Relaxed structures from a DFT study of ZrCp(NMe2)3 adsorbed on TiN(111), with a full layer of O in the places of the next N, and H on one O in three

They can include metastable forms and reference structures, such as a clean host or a free molecule. Learned potentials proposed many of the starting structures, and made any amorphous part.

A slab (C11H30N66O42Ti84Zr), relaxed in r2SCAN+rVV10 with the first 84 atoms held:
234
Lattice="13.6884 0 0 -6.8442 11.8545 0 0 0 34" pbc="T T F"
O 4.563 0 5
O 1.629 0.565 5
O 12.385 1.129 5
O 9.452 1.694 5
O 6.518 2.258 5
O 3.585 2.822 5
O 0.652 3.387 5
O -2.281 3.951 5
O 8.474 4.516 5
O 5.541 5.08 5
O 2.607 5.645 5
O -0.326 6.21 5
O -3.259 6.774 5
O 7.496 7.338 5
O 4.563 7.903 5
O 1.63 8.467 5
O -1.304 9.032 5
O -4.237 9.597 5
O 6.518 10.161 5
O 3.585 10.726 5
O 0.652 11.29 5
Ti 9.126 0 5.95
Ti 6.192 0.565 5.95
Ti 3.259 1.129 5.95
Ti 0.326 1.694 5.95
Ti 11.081 2.258 5.95
Ti 8.148 2.822 5.95
Ti 5.215 3.387 5.95
Ti 2.281 3.951 5.95
Ti -0.652 4.516 5.95
Ti 10.103 5.08 5.95
Ti 7.17 5.645 5.95
Ti 4.237 6.21 5.95
Ti 1.304 6.774 5.95
Ti -1.63 7.338 5.95
Ti -4.563 7.903 5.95
Ti 6.192 8.467 5.95
Ti 3.259 9.032 5.95
Ti 0.326 9.597 5.95
Ti -2.607 10.161 5.95
Ti -5.541 10.726 5.95
Ti 5.215 11.29 5.95
N 0 0 7.17
N 10.755 0.565 7.17
N 7.822 1.129 7.17
N 4.889 1.694 7.17
N 1.956 2.258 7.17
N -0.978 2.822 7.17
N 9.777 3.387 7.17
N 6.844 3.951 7.17
N 3.911 4.516 7.17
N 0.978 5.08 7.17
N -1.956 5.645 7.17
N 8.8 6.21 7.17
N 5.867 6.774 7.17
N 2.933 7.338 7.17
N 0 7.903 7.17
N -2.933 8.467 7.17
N 7.822 9.032 7.17
N 4.889 9.597 7.17
N 1.956 10.161 7.17
N -0.978 10.726 7.17
N -3.911 11.29 7.17
Ti 4.563 0 8.389
Ti 1.629 0.565 8.389
Ti 12.385 1.129 8.389
Ti 9.452 1.694 8.389
Ti 6.518 2.258 8.389
Ti 3.585 2.822 8.389
Ti 0.652 3.387 8.389
Ti -2.281 3.951 8.389
Ti 8.474 4.516 8.389
Ti 5.541 5.08 8.389
Ti 2.607 5.645 8.389
Ti -0.326 6.21 8.389
Ti -3.259 6.774 8.389
Ti 7.496 7.338 8.389
Ti 4.563 7.903 8.389
Ti 1.63 8.467 8.389
Ti -1.304 9.032 8.389
Ti -4.237 9.597 8.389
Ti 6.518 10.161 8.389
Ti 3.585 10.726 8.389
Ti 0.652 11.29 8.389
N 9.124 0.001 9.612
N 6.199 0.564 9.613
N 3.261 1.124 9.613
N 0.325 1.695 9.613
N 11.088 2.258 9.612
N 8.15 2.818 9.612
N 5.214 3.388 9.613
N 2.289 3.951 9.613
N -0.649 4.512 9.611
N 10.102 5.082 9.612
N 7.177 5.645 9.613
N 4.239 6.205 9.612
N 1.303 6.776 9.612
N -1.623 7.339 9.613
N -4.561 7.899 9.612
N 6.192 8.468 9.613
N 3.267 9.032 9.613
N 0.328 9.593 9.611
N -2.609 10.162 9.613
N -5.534 10.726 9.614
N 5.217 11.286 9.612
Ti 10.76 0.563 10.833
Ti 7.826 1.127 10.85
Ti 4.894 1.69 10.836
Ti 1.96 2.255 10.835
Ti 9.784 3.383 10.832
Ti 6.849 3.95 10.835
Ti 0.984 5.077 10.832
Ti -1.951 5.643 10.832
Ti 5.872 6.77 10.835
Ti 2.938 7.337 10.834
Ti -2.929 8.464 10.835
Ti 7.827 9.031 10.835
Ti 1.96 10.156 10.833
Ti -0.974 10.724 10.835
Ti -6.838 11.852 10.836
Ti -0.972 2.821 10.85
Ti 3.916 4.514 10.851
Ti 8.805 6.209 10.851
Ti 0.005 7.902 10.85
Ti 4.895 9.595 10.851
Ti -3.905 11.289 10.852
N 1.642 0.555 12.071
N 12.393 1.139 12.067
N 9.444 1.687 12.064
N 6.531 2.246 12.068
N 3.592 2.831 12.069
N 0.644 3.38 12.066
N -2.269 3.941 12.064
N 8.478 4.525 12.066
N 5.534 5.074 12.069
N 2.622 5.634 12.066
N -0.32 6.219 12.064
N -3.268 6.77 12.066
N 7.509 7.327 12.069
N 4.569 7.912 12.068
N 1.622 8.462 12.066
N -1.291 9.022 12.067
N -4.231 9.605 12.071
N 6.51 10.155 12.068
N 3.598 10.714 12.066
N 0.657 11.299 12.068
N -2.29 11.848 12.069
Ti 11.011 2.231 13.245
Ti 8.166 2.897 13.245
Ti 5.281 3.333 13.249
Ti 2.209 3.922 13.248
Ti -0.635 4.589 13.246
Ti 10.164 5.031 13.24
Ti 1.369 6.721 13.243
Ti -1.703 7.311 13.247
Ti 6.257 8.413 13.249
Ti -2.543 10.105 13.249
Ti 5.234 11.366 13.249
Ti 2.345 11.799 13.244
Ti 6.117 0.535 13.254
Ti 3.278 1.206 13.253
Ti 0.389 1.641 13.256
Ti 7.098 5.617 13.259
Ti 4.255 6.286 13.251
Ti -4.545 7.976 13.259
Ti 3.184 9.003 13.253
Ti 0.345 9.672 13.251
Ti -5.616 10.697 13.253
O 10.758 0.559 14.257
O 4.897 1.691 14.27
O 1.962 2.257 14.272
O 9.786 3.382 14.267
O 6.856 3.945 14.27
O 0.985 5.075 14.262
O -1.946 5.641 14.265
O 5.872 6.771 14.267
O 2.938 7.333 14.269
O -2.924 8.46 14.271
O 7.828 9.029 14.268
O 1.963 10.159 14.269
O -0.971 10.721 14.27
O -6.84 11.852 14.272
O 7.831 1.125 14.383
O -0.976 2.827 14.386
O 3.916 4.512 14.383
O 8.802 6.205 14.378
O 0.005 7.897 14.381
O 4.893 9.593 14.383
O -3.906 11.286 14.384
H 7.836 1.115 15.346
H 3.918 4.511 15.345
H 8.821 6.18 15.348
H 0.007 7.883 15.344
H 4.898 9.588 15.345
H -3.908 11.279 15.346
H -0.975 2.87 15.351
H -2.861 6.123 16.319
H 10.637 2.293 16.398
H 9.12 4.056 16.382
H 0.286 5.855 16.387
H 0.818 3.547 16.463
H 11.627 0.866 16.73
H 9.912 0.866 17.145
C 10.818 1.498 17.127
C 9.333 4.723 17.206
C 10.223 5.829 17.167
C -0.05 5.813 17.433
C 0.434 3.485 17.493
H -0.802 6.587 17.597
H 0.031 2.483 17.663
N -0.577 4.5 17.754
H 0.82 6.056 18.063
H 1.306 3.607 18.157
N 11.144 2.032 18.431
C 8.807 4.635 18.517
C -3.453 6.42 18.451
Zr 11.324 4.065 18.704
H -2.87 7.28 18.752
H 8.102 3.894 18.866
H 12.139 0.289 19.085
C 9.368 5.681 19.286
C 11.333 0.972 19.397
H 10.425 0.361 19.514
H 9.169 5.881 20.328
H 11.601 1.383 20.371
H 0.193 4.764 20.442
N -1.789 4.138 20.676
C -0.53 4.574 21.236
H 9.977 3.52 21.27
C 10.921 3.866 21.705
H -0.642 5.496 21.828
H -0.107 3.812 21.909
H 10.7 4.755 22.318
H 11.268 3.077 22.389

A slab (C11H30N66O42Ti84Zr), relaxed in r2SCAN+rVV10 with the first 84 atoms held:
234
Lattice="13.6884 0 0 -6.8442 11.8545 0 0 0 34" pbc="T T F"
O 4.563 0 5
O 1.629 0.565 5
O 12.385 1.129 5
O 9.452 1.694 5
O 6.518 2.258 5
O 3.585 2.822 5
O 0.652 3.387 5
O -2.281 3.951 5
O 8.474 4.516 5
O 5.541 5.08 5
O 2.607 5.645 5
O -0.326 6.21 5
O -3.259 6.774 5
O 7.496 7.338 5
O 4.563 7.903 5
O 1.63 8.467 5
O -1.304 9.032 5
O -4.237 9.597 5
O 6.518 10.161 5
O 3.585 10.726 5
O 0.652 11.29 5
Ti 9.126 0 5.95
Ti 6.192 0.565 5.95
Ti 3.259 1.129 5.95
Ti 0.326 1.694 5.95
Ti 11.081 2.258 5.95
Ti 8.148 2.822 5.95
Ti 5.215 3.387 5.95
Ti 2.281 3.951 5.95
Ti -0.652 4.516 5.95
Ti 10.103 5.08 5.95
Ti 7.17 5.645 5.95
Ti 4.237 6.21 5.95
Ti 1.304 6.774 5.95
Ti -1.63 7.338 5.95
Ti -4.563 7.903 5.95
Ti 6.192 8.467 5.95
Ti 3.259 9.032 5.95
Ti 0.326 9.597 5.95
Ti -2.607 10.161 5.95
Ti -5.541 10.726 5.95
Ti 5.215 11.29 5.95
N 0 0 7.17
N 10.755 0.565 7.17
N 7.822 1.129 7.17
N 4.889 1.694 7.17
N 1.956 2.258 7.17
N -0.978 2.822 7.17
N 9.777 3.387 7.17
N 6.844 3.951 7.17
N 3.911 4.516 7.17
N 0.978 5.08 7.17
N -1.956 5.645 7.17
N 8.8 6.21 7.17
N 5.867 6.774 7.17
N 2.933 7.338 7.17
N 0 7.903 7.17
N -2.933 8.467 7.17
N 7.822 9.032 7.17
N 4.889 9.597 7.17
N 1.956 10.161 7.17
N -0.978 10.726 7.17
N -3.911 11.29 7.17
Ti 4.563 0 8.389
Ti 1.629 0.565 8.389
Ti 12.385 1.129 8.389
Ti 9.452 1.694 8.389
Ti 6.518 2.258 8.389
Ti 3.585 2.822 8.389
Ti 0.652 3.387 8.389
Ti -2.281 3.951 8.389
Ti 8.474 4.516 8.389
Ti 5.541 5.08 8.389
Ti 2.607 5.645 8.389
Ti -0.326 6.21 8.389
Ti -3.259 6.774 8.389
Ti 7.496 7.338 8.389
Ti 4.563 7.903 8.389
Ti 1.63 8.467 8.389
Ti -1.304 9.032 8.389
Ti -4.237 9.597 8.389
Ti 6.518 10.161 8.389
Ti 3.585 10.726 8.389
Ti 0.652 11.29 8.389
N 9.123 0.003 9.613
N 6.199 0.564 9.615
N 3.263 1.129 9.612
N 0.328 1.692 9.612
N 11.088 2.259 9.613
N 8.15 2.82 9.615
N 5.212 3.389 9.616
N 2.286 3.951 9.613
N -0.648 4.511 9.614
N 10.104 5.081 9.61
N 7.175 5.643 9.611
N 4.239 6.204 9.615
N 1.304 6.774 9.613
N -1.622 7.338 9.613
N -4.561 7.901 9.607
N 6.19 8.468 9.613
N 3.265 9.032 9.613
N 0.328 9.592 9.612
N -2.607 10.165 9.61
N -5.533 10.728 9.611
N 5.215 11.287 9.612
Ti 10.757 0.566 10.837
Ti 4.896 1.692 10.841
Ti 1.961 2.258 10.839
Ti -0.964 2.815 10.845
Ti 9.789 3.381 10.831
Ti 6.841 3.949 10.836
Ti 3.908 4.514 10.85
Ti 0.986 5.076 10.838
Ti -1.944 5.639 10.828
Ti 8.805 6.21 10.85
Ti 5.868 6.768 10.834
Ti 2.938 7.337 10.836
Ti -2.923 8.471 10.822
Ti 7.825 9.037 10.825
Ti 1.961 10.158 10.833
Ti -0.974 10.721 10.839
Ti -3.903 11.294 10.846
Ti -6.842 11.849 10.837
Ti 7.826 1.132 10.857
Ti 0.004 7.901 10.857
Ti 4.895 9.593 10.855
N -3.256 6.767 12.049
N 1.644 0.554 12.064
N 12.389 1.145 12.067
N 9.443 1.69 12.069
N 6.531 2.248 12.073
N 3.594 2.829 12.076
N 0.641 3.383 12.069
N -2.279 3.953 12.072
N 8.478 4.524 12.06
N 5.549 5.082 12.079
N 2.628 5.633 12.072
N -0.32 6.22 12.07
N 7.5 7.33 12.051
N 4.57 7.913 12.07
N 1.621 8.461 12.067
N -1.29 9.019 12.066
N -4.232 9.594 12.054
N 6.508 10.155 12.061
N 3.597 10.716 12.066
N 0.658 11.301 12.069
N -2.293 11.848 12.068
Ti 0.392 1.639 13.243
Ti 11.003 2.236 13.249
Ti 8.167 2.904 13.247
Ti 5.285 3.339 13.249
Ti -0.641 4.598 13.245
Ti 1.374 6.714 13.244
Ti -1.712 7.318 13.247
Ti -4.56 7.923 13.242
Ti 6.265 8.423 13.236
Ti 3.181 9.002 13.248
Ti 0.346 9.675 13.245
Ti -2.557 10.099 13.231
Ti -5.604 10.69 13.226
Ti 5.232 11.37 13.241
Ti 2.349 11.801 13.248
Ti 6.112 0.538 13.25
Ti 3.275 1.199 13.261
Ti 2.205 3.921 13.253
Ti 10.11 5.073 13.29
Ti 7.165 5.644 13.304
Ti 4.269 6.288 13.251
O 10.763 0.566 14.274
O 4.894 1.689 14.286
O 1.96 2.251 14.283
O 9.79 3.395 14.28
O 6.854 3.958 14.282
O 0.98 5.078 14.275
O -1.955 5.643 14.276
O 8.817 6.224 14.264
O 5.886 6.778 14.293
O 2.944 7.336 14.275
O -2.943 8.462 14.302
O 7.851 9.027 14.299
O 1.962 10.159 14.275
O -0.975 10.717 14.271
O -6.831 11.845 14.275
O 7.827 1.127 14.382
O -0.972 2.819 14.381
O 3.916 4.514 14.386
O 0.009 7.899 14.382
O 4.885 9.599 14.375
O -3.919 11.257 14.36
H 7.838 1.125 15.343
H -0.972 2.814 15.342
H 3.911 4.514 15.347
H 0.072 7.891 15.341
H 4.826 9.615 15.337
H -4.019 11.07 15.317
H 9.23 7.064 15.816
H 6.721 10.794 16.099
H 6.266 8.134 16.224
H -1.998 10.729 16.187
H 3.451 0.931 16.504
H 8.693 4.986 16.616
H -2.801 5.608 16.625
H -2.304 7.29 16.684
H 7.37 6.137 16.796
N 9.301 6.999 16.847
H 1.777 0.717 17.012
C 6.678 10.19 16.999
C 8.369 5.884 17.147
C -2.995 6.566 17.114
C 6.444 8.796 17.063
C -2.482 10.434 17.125
C 2.805 0.436 17.239
H -2.394 9.334 17.17
N -3.887 10.842 17.184
Zr -4.847 9.123 17.733
H -1.904 10.832 17.969
H 3.073 0.821 18.233
H 8.35 5.683 18.22
H -2.833 6.486 18.189
C 6.932 10.647 18.315
C 6.544 8.4 18.423
H -6.529 11.663 18.601
H 6.42 7.395 18.799
C 6.843 9.544 19.196
N -3.918 8.828 19.544
H 8.808 6.969 19.788
H -3.032 10.722 19.759
H 6.993 9.569 20.265
C -3.252 9.832 20.347
C -4.314 7.704 20.365
H -3.436 7.186 20.776
H -2.307 9.451 20.76
H 8.748 8.014 21.217
H -3.878 10.138 21.199

A slab (C11H30N66O42Ti84Zr), relaxed in r2SCAN+rVV10 with the first 84 atoms held:
234
Lattice="13.6884 0 0 -6.8442 11.8545 0 0 0 34" pbc="T T F"
O 4.563 0 5
O 1.629 0.565 5
O 12.385 1.129 5
O 9.452 1.694 5
O 6.518 2.258 5
O 3.585 2.822 5
O 0.652 3.387 5
O -2.281 3.951 5
O 8.474 4.516 5
O 5.541 5.08 5
O 2.607 5.645 5
O -0.326 6.21 5
O -3.259 6.774 5
O 7.496 7.338 5
O 4.563 7.903 5
O 1.63 8.467 5
O -1.304 9.032 5
O -4.237 9.597 5
O 6.518 10.161 5
O 3.585 10.726 5
O 0.652 11.29 5
Ti 9.126 0 5.95
Ti 6.192 0.565 5.95
Ti 3.259 1.129 5.95
Ti 0.326 1.694 5.95
Ti 11.081 2.258 5.95
Ti 8.148 2.822 5.95
Ti 5.215 3.387 5.95
Ti 2.281 3.951 5.95
Ti -0.652 4.516 5.95
Ti 10.103 5.08 5.95
Ti 7.17 5.645 5.95
Ti 4.237 6.21 5.95
Ti 1.304 6.774 5.95
Ti -1.63 7.338 5.95
Ti -4.563 7.903 5.95
Ti 6.192 8.467 5.95
Ti 3.259 9.032 5.95
Ti 0.326 9.597 5.95
Ti -2.607 10.161 5.95
Ti -5.541 10.726 5.95
Ti 5.215 11.29 5.95
N 0 0 7.17
N 10.755 0.565 7.17
N 7.822 1.129 7.17
N 4.889 1.694 7.17
N 1.956 2.258 7.17
N -0.978 2.822 7.17
N 9.777 3.387 7.17
N 6.844 3.951 7.17
N 3.911 4.516 7.17
N 0.978 5.08 7.17
N -1.956 5.645 7.17
N 8.8 6.21 7.17
N 5.867 6.774 7.17
N 2.933 7.338 7.17
N 0 7.903 7.17
N -2.933 8.467 7.17
N 7.822 9.032 7.17
N 4.889 9.597 7.17
N 1.956 10.161 7.17
N -0.978 10.726 7.17
N -3.911 11.29 7.17
Ti 4.563 0 8.389
Ti 1.629 0.565 8.389
Ti 12.385 1.129 8.389
Ti 9.452 1.694 8.389
Ti 6.518 2.258 8.389
Ti 3.585 2.822 8.389
Ti 0.652 3.387 8.389
Ti -2.281 3.951 8.389
Ti 8.474 4.516 8.389
Ti 5.541 5.08 8.389
Ti 2.607 5.645 8.389
Ti -0.326 6.21 8.389
Ti -3.259 6.774 8.389
Ti 7.496 7.338 8.389
Ti 4.563 7.903 8.389
Ti 1.63 8.467 8.389
Ti -1.304 9.032 8.389
Ti -4.237 9.597 8.389
Ti 6.518 10.161 8.389
Ti 3.585 10.726 8.389
Ti 0.652 11.29 8.389
N 9.123 0.003 9.613
N 6.199 0.564 9.615
N 3.263 1.128 9.613
N 0.328 1.691 9.613
N 11.089 2.259 9.613
N 8.15 2.82 9.615
N 5.212 3.389 9.616
N 2.286 3.95 9.613
N -0.648 4.51 9.614
N 10.104 5.081 9.61
N 7.175 5.643 9.611
N 4.239 6.204 9.614
N 1.304 6.774 9.614
N -1.622 7.338 9.613
N -4.561 7.9 9.607
N 6.19 8.468 9.613
N 3.265 9.032 9.613
N 0.328 9.591 9.612
N -2.607 10.165 9.61
N -5.533 10.728 9.611
N 5.215 11.286 9.612
Ti 10.757 0.566 10.837
Ti 4.896 1.691 10.842
Ti 1.961 2.257 10.84
Ti -0.964 2.815 10.845
Ti 9.789 3.381 10.831
Ti 6.841 3.948 10.835
Ti 0.986 5.075 10.838
Ti -1.943 5.638 10.828
Ti 8.805 6.21 10.85
Ti 5.868 6.767 10.834
Ti 2.938 7.336 10.836
Ti -2.924 8.47 10.822
Ti 7.825 9.036 10.825
Ti 1.961 10.158 10.833
Ti -0.974 10.721 10.838
Ti -3.903 11.294 10.846
Ti -6.842 11.849 10.838
Ti 7.826 1.132 10.857
Ti 3.908 4.514 10.85
Ti 0.004 7.9 10.857
Ti 4.895 9.592 10.855
N -3.256 6.767 12.049
N 1.644 0.553 12.065
N 12.389 1.144 12.067
N 9.443 1.689 12.069
N 6.531 2.248 12.073
N 3.593 2.828 12.077
N 0.642 3.382 12.07
N -2.279 3.952 12.071
N 8.479 4.524 12.059
N 5.548 5.081 12.079
N 2.627 5.632 12.072
N -0.32 6.219 12.07
N 7.5 7.33 12.051
N 4.569 7.912 12.07
N 1.621 8.46 12.067
N -1.29 9.019 12.066
N -4.232 9.593 12.055
N 6.508 10.155 12.062
N 3.597 10.715 12.066
N 0.658 11.301 12.069
N -2.293 11.848 12.069
Ti 0.392 1.638 13.244
Ti 11.003 2.236 13.249
Ti 8.167 2.903 13.247
Ti 5.285 3.338 13.249
Ti -0.641 4.598 13.246
Ti 1.374 6.714 13.244
Ti -1.712 7.317 13.247
Ti -4.559 7.923 13.244
Ti 6.265 8.422 13.236
Ti 3.181 9.002 13.248
Ti 0.346 9.674 13.245
Ti -2.557 10.099 13.229
Ti -5.604 10.689 13.227
Ti 5.232 11.369 13.241
Ti 2.349 11.801 13.248
Ti 6.112 0.537 13.251
Ti 3.276 1.198 13.264
Ti 2.205 3.92 13.253
Ti 10.112 5.072 13.287
Ti 7.164 5.643 13.3
Ti 4.269 6.288 13.251
O 10.763 0.565 14.274
O 4.895 1.689 14.286
O 1.96 2.25 14.283
O 9.789 3.395 14.28
O 6.854 3.957 14.282
O 0.98 5.077 14.275
O -1.954 5.643 14.275
O 8.816 6.222 14.261
O 5.886 6.777 14.293
O 2.945 7.336 14.275
O -2.942 8.46 14.301
O 7.851 9.025 14.3
O 1.962 10.158 14.275
O -0.975 10.716 14.271
O -6.832 11.844 14.275
O 7.827 1.126 14.382
O -0.972 2.819 14.381
O 3.916 4.514 14.386
O 0.009 7.898 14.382
O 4.884 9.599 14.375
O -3.918 11.253 14.364
H 7.838 1.123 15.343
H -0.971 2.813 15.342
H 3.909 4.512 15.347
H 0.069 7.89 15.341
H 4.826 9.619 15.337
H -4.011 11.054 15.317
H 9.178 6.984 15.815
H 6.745 10.786 16.106
H 6.237 8.134 16.216
H -1.979 10.593 16.179
H 3.545 0.837 16.541
H 8.566 4.927 16.592
H -2.916 5.472 16.628
H -2.356 7.133 16.706
H 7.279 6.117 16.771
N 9.237 6.917 16.848
C 6.692 10.177 17.002
H 1.873 0.673 17.077
C 8.266 5.83 17.13
C -3.078 6.432 17.123
C 6.428 8.788 17.059
H -2.418 9.193 17.132
C -2.464 10.296 17.115
N -3.852 10.755 17.198
C 2.895 0.352 17.279
Zr -4.856 9.056 17.728
H -1.864 10.653 17.962
H 8.231 5.619 18.2
H -2.927 6.335 18.199
H 3.193 0.711 18.274
C 6.957 10.621 18.32
C 6.519 8.383 18.416
H -6.483 11.63 18.612
H 6.372 7.379 18.787
C 6.844 9.515 19.195
N -3.935 8.72 19.536
H 8.728 6.894 19.767
H -2.973 10.575 19.764
C -4.367 7.603 20.348
H 6.995 9.531 20.264
C -3.226 9.689 20.344
H -2.296 9.267 20.75
H -3.506 7.05 20.752
H 8.71 7.927 21.205
H -3.836 10.012 21.203

A slab (C11H30N66O42Ti84Zr), relaxed in r2SCAN+rVV10 with the first 84 atoms held:
234
Lattice="13.6884 0 0 -6.8442 11.8545 0 0 0 34" pbc="T T F"
O 4.563 0 5
O 1.629 0.565 5
O 12.385 1.129 5
O 9.452 1.694 5
O 6.518 2.258 5
O 3.585 2.822 5
O 0.652 3.387 5
O -2.281 3.951 5
O 8.474 4.516 5
O 5.541 5.08 5
O 2.607 5.645 5
O -0.326 6.21 5
O -3.259 6.774 5
O 7.496 7.338 5
O 4.563 7.903 5
O 1.63 8.467 5
O -1.304 9.032 5
O -4.237 9.597 5
O 6.518 10.161 5
O 3.585 10.726 5
O 0.652 11.29 5
Ti 9.126 0 5.95
Ti 6.192 0.565 5.95
Ti 3.259 1.129 5.95
Ti 0.326 1.694 5.95
Ti 11.081 2.258 5.95
Ti 8.148 2.822 5.95
Ti 5.215 3.387 5.95
Ti 2.281 3.951 5.95
Ti -0.652 4.516 5.95
Ti 10.103 5.08 5.95
Ti 7.17 5.645 5.95
Ti 4.237 6.21 5.95
Ti 1.304 6.774 5.95
Ti -1.63 7.338 5.95
Ti -4.563 7.903 5.95
Ti 6.192 8.467 5.95
Ti 3.259 9.032 5.95
Ti 0.326 9.597 5.95
Ti -2.607 10.161 5.95
Ti -5.541 10.726 5.95
Ti 5.215 11.29 5.95
N 0 0 7.17
N 10.755 0.565 7.17
N 7.822 1.129 7.17
N 4.889 1.694 7.17
N 1.956 2.258 7.17
N -0.978 2.822 7.17
N 9.777 3.387 7.17
N 6.844 3.951 7.17
N 3.911 4.516 7.17
N 0.978 5.08 7.17
N -1.956 5.645 7.17
N 8.8 6.21 7.17
N 5.867 6.774 7.17
N 2.933 7.338 7.17
N 0 7.903 7.17
N -2.933 8.467 7.17
N 7.822 9.032 7.17
N 4.889 9.597 7.17
N 1.956 10.161 7.17
N -0.978 10.726 7.17
N -3.911 11.29 7.17
Ti 4.563 0 8.389
Ti 1.629 0.565 8.389
Ti 12.385 1.129 8.389
Ti 9.452 1.694 8.389
Ti 6.518 2.258 8.389
Ti 3.585 2.822 8.389
Ti 0.652 3.387 8.389
Ti -2.281 3.951 8.389
Ti 8.474 4.516 8.389
Ti 5.541 5.08 8.389
Ti 2.607 5.645 8.389
Ti -0.326 6.21 8.389
Ti -3.259 6.774 8.389
Ti 7.496 7.338 8.389
Ti 4.563 7.903 8.389
Ti 1.63 8.467 8.389
Ti -1.304 9.032 8.389
Ti -4.237 9.597 8.389
Ti 6.518 10.161 8.389
Ti 3.585 10.726 8.389
Ti 0.652 11.29 8.389
N 9.126 0.002 9.611
N 6.198 0.564 9.61
N 3.261 1.125 9.613
N 0.326 1.695 9.614
N 11.088 2.258 9.615
N 8.15 2.821 9.61
N 5.213 3.388 9.614
N 2.289 3.952 9.614
N -0.649 4.511 9.613
N 10.103 5.083 9.612
N 7.178 5.646 9.614
N 4.239 6.205 9.613
N 1.302 6.775 9.613
N -1.622 7.338 9.613
N -4.56 7.902 9.611
N 6.194 8.465 9.611
N 3.266 9.032 9.614
N 0.329 9.593 9.613
N -2.61 10.164 9.613
N -5.537 10.726 9.611
N 5.216 11.285 9.614
Ti 10.764 0.559 10.834
Ti 4.889 1.688 10.832
Ti 1.962 2.258 10.838
Ti 9.783 3.391 10.83
Ti 6.85 3.956 10.831
Ti 0.984 5.076 10.834
Ti -1.951 5.643 10.835
Ti 8.808 6.214 10.846
Ti 5.869 6.77 10.838
Ti 2.935 7.337 10.837
Ti -2.926 8.464 10.835
Ti 7.826 9.032 10.835
Ti 4.903 9.587 10.844
Ti 1.968 10.156 10.832
Ti -0.981 10.723 10.83
Ti -3.913 11.288 10.847
Ti -6.841 11.852 10.837
Ti 7.827 1.129 10.851
Ti -0.973 2.821 10.856
Ti 3.918 4.513 10.858
Ti 0.007 7.904 10.854
N 4.566 0 12.071
N 1.647 0.554 12.069
N 12.391 1.139 12.07
N 9.449 1.685 12.058
N 6.526 2.252 12.054
N 3.591 2.831 12.071
N 0.644 3.381 12.07
N -2.267 3.942 12.067
N 8.478 4.516 12.069
N 5.534 5.075 12.069
N 2.622 5.634 12.07
N -0.319 6.22 12.069
N -3.269 6.766 12.066
N 7.51 7.324 12.066
N 4.568 7.916 12.067
N 1.623 8.462 12.066
N -1.291 9.022 12.065
N -4.229 9.608 12.064
N 6.505 10.156 12.066
N 3.586 10.728 12.074
N 0.661 11.297 12.057
Ti 0.395 1.633 13.247
Ti 11.005 2.229 13.245
Ti 5.28 3.331 13.238
Ti -0.633 4.598 13.25
Ti 10.167 5.021 13.242
Ti 7.097 5.607 13.248
Ti 4.26 6.292 13.249
Ti 1.374 6.72 13.247
Ti -1.71 7.313 13.247
Ti -4.543 7.983 13.243
Ti 6.26 8.413 13.242
Ti 3.185 9.01 13.241
Ti 0.345 9.675 13.237
Ti -2.539 10.112 13.237
Ti -5.619 10.695 13.241
Ti 5.226 11.369 13.247
Ti 9.128 0.003 13.306
Ti 6.185 0.56 13.277
Ti 3.291 1.206 13.251
Ti 8.156 2.83 13.266
Ti 2.203 3.921 13.251
O 10.756 0.56 14.284
O 7.816 1.133 14.302
O 4.907 1.684 14.292
O 1.968 2.252 14.278
O 9.784 3.386 14.268
O 6.86 3.942 14.284
O 0.986 5.079 14.277
O -1.953 5.641 14.275
O 5.878 6.768 14.277
O 2.938 7.344 14.279
O -2.924 8.471 14.278
O 7.83 9.028 14.275
O 1.967 10.164 14.273
O -0.968 10.724 14.269
O -6.84 11.849 14.275
O -0.97 2.819 14.38
O 3.915 4.515 14.384
O 8.807 6.209 14.382
O 0.002 7.899 14.378
O 4.897 9.589 14.384
O -3.913 11.28 14.38
H -0.953 2.818 15.341
H 3.87 4.536 15.343
H 8.821 6.26 15.342
H -0.008 7.874 15.339
H 4.934 9.552 15.344
H -3.978 11.239 15.338
H 7.32 1.65 15.978
H 8.344 3.74 16.249
H 1.712 9.028 16.273
H 3.284 10.958 16.26
H 6.03 3.646 16.404
H -0.764 11.367 16.439
H -2.43 11.849 16.706
H 5.186 2.157 16.849
H 9.367 2.405 16.756
H -1.929 10.135 16.825
N 7.295 2.043 16.943
C 8.459 2.956 16.998
C 6.031 2.8 17.096
C -1.65 11.167 17.072
C 1.393 9.291 17.288
C 3.03 11.052 17.321
H 0.328 9.069 17.403
N 1.64 10.695 17.544
H 10.06 0.245 17.587
H 3.712 10.429 17.921
H 8.539 3.399 17.991
H 1.949 8.656 17.994
H 5.941 3.16 18.123
Zr 7.327 0.256 18.404
N -1.374 11.353 18.488
H -3.362 11.645 19.112
H -2.796 9.972 19.18
C -2.489 11.015 19.332
H 9.804 1.798 19.641
C 8.894 1.371 20.036
H 7.477 3.095 19.996
C 7.664 2.055 20.22
H -2.229 11.145 20.382
C 8.722 0.039 20.472
H 2.627 11.117 20.453
C 6.735 1.147 20.761
C 0.536 11.749 20.901
H 5.703 1.361 20.993
H 0.087 10.84 21.271
